Relaxed crystal structures

Sr3Al2Hf2SiO12 (I41/acd), relaxed in HSE06:
{"group": "I4_1/acd", "origin": 2, "cell": {"a": 12.748, "c": 12.66}, "sites": [["Sr", "8b", 0, 0.25, 0.125], ["Sr", "16e", 0.1247, 0, 0.25], ["Hf", "16c", 0, 0, 0], ["Si", "8a", 0, 0.25, 0.375], ["Al", "16e", 0.3743, 0, 0.25], ["O", "32g", -0.0363, 0.048, 0.152], ["O", "32g", 0.1515, -0.0354, 0.0459], ["O", "32g", 0.0414, 0.1567, -0.0453]]}

SrYAl3O7 (Cmm2), relaxed in HSE06:
{"group": "Cmm2", "cell": {"a": 10.893, "b": 11.117, "c": 5.123}, "sites": [["Y", "4d", 0.1595, 0, 0.51], ["Sr", "4e", 0, 0.3387, 0.4801], ["Al", "4c", 0.25, 0.25, -0.0197], ["Al", "4d", 0.35, 0, 0.9517], ["Al", "4e", 0, 0.1396, 0.0304], ["O", "2a", 0, 0, 0.1948], ["O", "2b", 0, 0.5, 0.8395], ["O", "4d", 0.3362, 0, 0.2863], ["O", "4e", 0, 0.1249, 0.692], ["O", "8f", 0.279, 0.1216, 0.7852], ["O", "8f", 0.1251, 0.2113, 0.1742]]}

Sr6MgHf(BO3)6 (R-3), relaxed in HSE06:
{"group": "R-3", "cell": {"a": 12.162, "c": 9.13}, "sites": [["Sr", "18f", 0.1394, 0.3804, 0.0292], ["Hf", "3a", 0, 0, 0], ["Mg", "3b", 0, 0, 0.5], ["B", "18f", 0.1413, 0.1938, 0.2368], ["O", "18f", 0.0415, 0.1551, 0.1356], ["O", "18f", 0.112, 0.1655, 0.381], ["O", "18f", 0.263, 0.2617, 0.1887]]}

Sr3(BO3)2 (R-3c), relaxed in HSE06:
{"group": "R-3c", "cell": {"a": 9.024, "c": 12.749}, "sites": [["Sr", "18e", 0.3533, 0, 0.25], ["B", "12c", 0, 0, 0.1159], ["O", "36f", 0.1579, 0.0094, 0.1147]]}

KSrY(BO3)2 (R3m), relaxed in HSE06:
{"group": "R3m", "cell": {"a": 5.346, "c": 17.564}, "sites": [["Y", "3a", 0, 0, 0], ["K", "3a", 0, 0, 0.2174], ["Sr", "3a", 0, 0, 0.7983], ["B", "3a", 0, 0, 0.4145], ["B", "3a", 0, 0, 0.5836], ["O", "9b", 0.1851, -0.1851, 0.0817], ["O", "9b", -0.1844, 0.1844, -0.0827]]}

Li2SrSiO4 (I-42m), relaxed in HSE06:
{"group": "I-42m", "cell": {"a": 5.155, "c": 6.693}, "sites": [["Si", "2a", 0, 0, 0], ["Sr", "2b", 0, 0, 0.5], ["Li", "4d", 0, 0.5, 0.25], ["O", "8i", 0.1834, 0.1834, 0.142]]}

Li2SrSiO4 (Ama2), relaxed in HSE06:
{"group": "Ama2", "cell": {"a": 8.255, "b": 8.363, "c": 5.184}, "sites": [["Sr", "4a", 0, 0, 0], ["Si", "4b", 0.25, 0.1911, 0.5024], ["Li", "8c", 0.113, 0.3443, -0.0001], ["O", "4b", 0.25, 0.3415, 0.7034], ["O", "4b", 0.25, 0.023, 0.6654], ["O", "8c", 0.0882, 0.2054, 0.3198]]}
